Relaxed structures: P63/mmc Lu(10-10) on Pnna GeAsSe(001)

8 cells of Lu(10-10) on 3 of GeAsSe(001), with [1-21-6] along [110]; the film is strained by +2.9% and −1.1% in the plane and −0.9% along its normal. The learned potential PET-MAD placed the film on the substrate, for up to three pairs of terminations. DFT then relaxed up to 6 Å on each side of the interface, with the rest of the substrate held and the rest of the film rigid, and the same atoms of each slab alone.

The interface (As48Ge48Lu64Se48), relaxed in r2SCAN+rVV10:
208
Lattice="5.0911 10.1889 0 -10.1823 10.1889 0 0 0 46.08" pbc="T T F"
Se -0.352 1.583 6.604
Se -7.282 8.609 6.602
Se -2.191 8.609 6.602
Se 2.9 8.609 6.602
Se -5.443 11.772 6.604
Se -0.352 11.772 6.604
As -2.943 4.232 6.88
As -4.689 5.965 6.879
As 0.402 5.965 6.879
As -8.034 14.42 6.88
As -2.943 14.42 6.88
As -4.689 16.154 6.879
Ge -6.359 10.189 8.086
Ge -1.268 10.189 8.086
Ge 3.823 10.189 8.086
Ge 1.03 2.556 8.278
Ge -3.57 7.64 8.28
Ge 1.521 7.64 8.28
Ge -4.061 12.745 8.278
Ge 1.03 12.745 8.278
Ge -3.57 17.829 8.28
Ge -1.27 5.096 8.483
Ge -6.361 15.285 8.483
Ge -1.27 15.285 8.483
As -4.686 9.315 9.684
As 0.406 9.315 9.684
As -8.037 11.068 9.679
As -2.946 11.068 9.679
As 2.145 11.068 9.679
As -4.686 19.503 9.684
Se -0.373 3.491 9.958
Se -2.166 6.698 9.958
Se 2.925 6.698 9.958
Se -5.464 13.68 9.958
Se -0.373 13.68 9.958
Se -2.166 16.887 9.958
Se -2.91 3.502 12.581
Se -4.726 6.687 12.581
Se 0.365 6.687 12.581
Se -8.002 13.691 12.581
Se -2.91 13.691 12.581
Se -4.726 16.876 12.581
As -0.4 0.873 12.816
As -7.237 9.316 12.816
As -2.146 9.316 12.816
As 2.945 9.316 12.816
As -5.491 11.062 12.816
As -0.4 11.062 12.816
Ge -3.818 5.094 14.067
Ge 1.273 5.094 14.067
Ge -3.818 15.283 14.067
Ge -1.496 2.547 14.243
Ge -6.141 7.642 14.243
Ge -1.05 7.642 14.243
Ge -6.587 12.736 14.243
Ge -1.496 12.736 14.243
Ge -6.141 17.831 14.243
Ge -8.909 10.189 14.418
Ge -3.818 10.189 14.418
Ge 1.273 10.189 14.418
As -0.4 4.222 15.669
As -2.146 5.967 15.669
As 2.945 5.967 15.669
As -5.491 14.411 15.669
As -0.4 14.411 15.669
As -2.146 16.156 15.669
Se -4.726 8.597 15.904
Se 0.365 8.597 15.904
Se -8.002 11.781 15.904
Se -2.91 11.781 15.904
Se 2.181 11.781 15.904
Se -4.726 18.786 15.904
Se -0.365 1.592 18.503
Se -7.272 8.597 18.503
Se -2.181 8.597 18.503
Se 2.91 8.597 18.503
Se -5.456 11.781 18.503
Se -0.365 11.781 18.503
As -2.945 4.222 18.738
As -4.691 5.967 18.738
As 0.4 5.967 18.738
As -8.037 14.411 18.738
As -2.945 14.411 18.738
As -4.691 16.156 18.738
Ge -6.364 10.189 19.989
Ge -1.273 10.189 19.989
Ge 3.818 10.189 19.989
Ge 1.05 2.547 20.164
Ge -3.595 7.642 20.164
Ge 1.496 7.642 20.164
Ge -4.041 12.736 20.164
Ge 1.05 12.736 20.164
Ge -3.595 17.831 20.164
Ge -1.273 5.094 20.34
Ge -6.364 15.283 20.34
Ge -1.273 15.283 20.34
As -4.691 9.316 21.591
As 0.4 9.316 21.591
As -8.037 11.062 21.591
As -2.945 11.062 21.591
As 2.146 11.062 21.591
As -4.691 19.505 21.591
Se -0.365 3.502 21.826
Se -2.181 6.687 21.826
Se 2.91 6.687 21.826
Se -5.456 13.691 21.826
Se -0.365 13.691 21.826
Se -2.181 16.876 21.826
Se 0.317 6.295 24.208
As -7.153 9.281 24.29
As -2.174 9.274 24.273
As -0.524 0.881 24.389
Se -2.904 3.522 24.55
Se -4.656 6.548 24.548
As -0.619 11.178 24.526
As 3.179 9.04 24.652
As -5.778 11.301 24.782
Se -8.21 13.407 24.965
Ge -0.686 7.84 25.643
Ge 1.013 9.728 25.64
Se -2.055 14.192 25.645
Ge -8.963 10.074 25.832
Ge -3.673 10.504 25.842
Ge -6.268 7.67 25.86
Se -4.992 16.503 25.924
Ge -1.451 2.447 26.055
Ge -3.614 5.109 26.134
Ge 1.628 5.333 26.122
Ge -7.419 11.892 26.68
Ge -1.763 11.931 26.74
Ge -5.67 18.745 26.715
Ge -2.751 16.17 26.855
As -1.814 6.351 27.308
As -0.382 4.342 27.415
Se -4.725 8.921 27.385
Se 1.915 11.093 27.478
As 0.97 14.116 28.351
Lu -2.042 14.123 28.637
As -4.122 12.425 28.702
As -5.325 5.991 28.766
Se -1.608 9.667 28.842
As -6.827 14.872 28.765
Lu -4.851 16.742 28.77
Se -0.168 1.029 28.869
Se 1.05 7.424 28.903
Se -7.962 8.535 28.856
Lu -6.112 10.621 29.143
Lu 2.963 9.297 29.38
Lu 0.107 11.681 29.472
Lu -3.43 7.832 29.63
Lu -8.632 13.144 29.672
Lu -0.845 5.547 29.957
Lu -5.263 13.79 30.743
Lu -1.7 2.319 30.765
Lu -6.73 7.115 30.834
Lu -3.014 11.098 30.815
Lu 2.419 6.113 30.867
Lu -9.186 9.845 30.904
Lu -4.168 4.761 31.037
Lu -0.261 8.639 30.981
Lu 1.619 10.583 32.745
Lu 0.311 4.124 32.804
Lu -2.283 6.743 32.841
Lu -4.86 9.197 32.787
Lu -7.261 11.807 32.777
Lu -1.049 13.049 32.787
Lu -6.041 18.2 32.863
Lu -3.554 15.635 32.959
Lu -0.316 0.984 33.799
Lu -2.888 3.516 33.84
Lu 0.947 7.326 33.846
Lu -1.618 9.906 33.829
Lu -5.456 6.045 33.881
Lu -7.973 8.611 33.891
Lu -4.164 12.421 33.885
Lu -6.695 14.975 33.87
Lu -0.985 5.431 35.888
Lu -3.53 7.978 35.888
Lu 2.834 9.252 35.888
Lu -6.076 10.525 35.888
Lu 0.288 11.799 35.888
Lu -8.621 13.073 35.888
Lu -2.257 14.346 35.888
Lu -4.803 16.893 35.888
Lu -1.617 2.248 36.829
Lu -4.163 4.795 36.829
Lu 2.201 6.069 36.829
Lu -6.708 7.342 36.829
Lu -0.345 8.616 36.829
Lu -9.254 9.89 36.829
Lu -2.89 11.163 36.829
Lu -5.436 13.711 36.829
Lu 0.296 4.159 38.72
Lu -2.249 6.706 38.72
Lu -4.795 9.253 38.72
Lu 1.569 10.527 38.72
Lu -7.34 11.801 38.72
Lu -0.976 13.074 38.72
Lu -3.522 15.621 38.72
Lu -6.068 18.169 38.72
Lu -0.34 0.977 39.662
Lu -2.886 3.524 39.662
Lu -5.431 6.071 39.662
Lu 0.933 7.345 39.662
Lu -7.977 8.618 39.662
Lu -1.613 9.892 39.662
Lu -4.159 12.439 39.662
Lu -6.704 14.986 39.662

The strained slab of P63/mmc Lu(10-10) alone (Lu64), relaxed in r2SCAN+rVV10:
64
Lattice="5.0911 10.1889 0 -10.1823 10.1889 0 0 0 23.04" pbc="T T F"
Lu -0.999 5.455 6.576
Lu -3.545 8.002 6.576
Lu 2.819 9.275 6.576
Lu -6.09 10.549 6.576
Lu 0.274 11.823 6.576
Lu -8.636 13.096 6.576
Lu -2.272 14.37 6.576
Lu -4.817 16.917 6.576
Lu -1.635 2.27 7.602
Lu -4.181 4.818 7.602
Lu 2.183 6.091 7.602
Lu -6.726 7.365 7.602
Lu -0.362 8.638 7.602
Lu -9.272 9.912 7.602
Lu -2.908 11.186 7.602
Lu -5.454 13.733 7.602
Lu 0.274 4.181 9.46
Lu -2.272 6.728 9.46
Lu -4.817 9.275 9.46
Lu 1.546 10.549 9.46
Lu -7.363 11.822 9.46
Lu -0.999 13.096 9.46
Lu -3.545 15.643 9.46
Lu -6.09 18.191 9.46
Lu -0.362 0.997 10.451
Lu -2.908 3.544 10.451
Lu -5.454 6.091 10.451
Lu 0.91 7.365 10.451
Lu -7.999 8.638 10.451
Lu -1.635 9.912 10.451
Lu -4.181 12.459 10.451
Lu -6.726 15.006 10.451
Lu -1 5.455 12.531
Lu -3.546 8.002 12.531
Lu 2.818 9.276 12.531
Lu -6.091 10.55 12.531
Lu 0.273 11.823 12.531
Lu -8.637 13.097 12.531
Lu -2.273 14.37 12.531
Lu -4.819 16.918 12.531
Lu -1.633 2.272 13.472
Lu -4.179 4.819 13.472
Lu 2.185 6.093 13.472
Lu -6.724 7.367 13.472
Lu -0.36 8.64 13.472
Lu -9.27 9.914 13.472
Lu -2.906 11.187 13.472
Lu -5.451 13.735 13.472
Lu 0.281 4.183 15.363
Lu -2.265 6.73 15.363
Lu -4.81 9.277 15.363
Lu 1.553 10.551 15.363
Lu -7.356 11.825 15.363
Lu -0.992 13.098 15.363
Lu -3.538 15.646 15.363
Lu -6.083 18.193 15.363
Lu -0.356 1.001 16.305
Lu -2.901 3.548 16.305
Lu -5.447 6.095 16.305
Lu 0.917 7.369 16.305
Lu -7.993 8.642 16.305
Lu -1.629 9.916 16.305
Lu -4.174 12.463 16.305
Lu -6.72 15.011 16.305
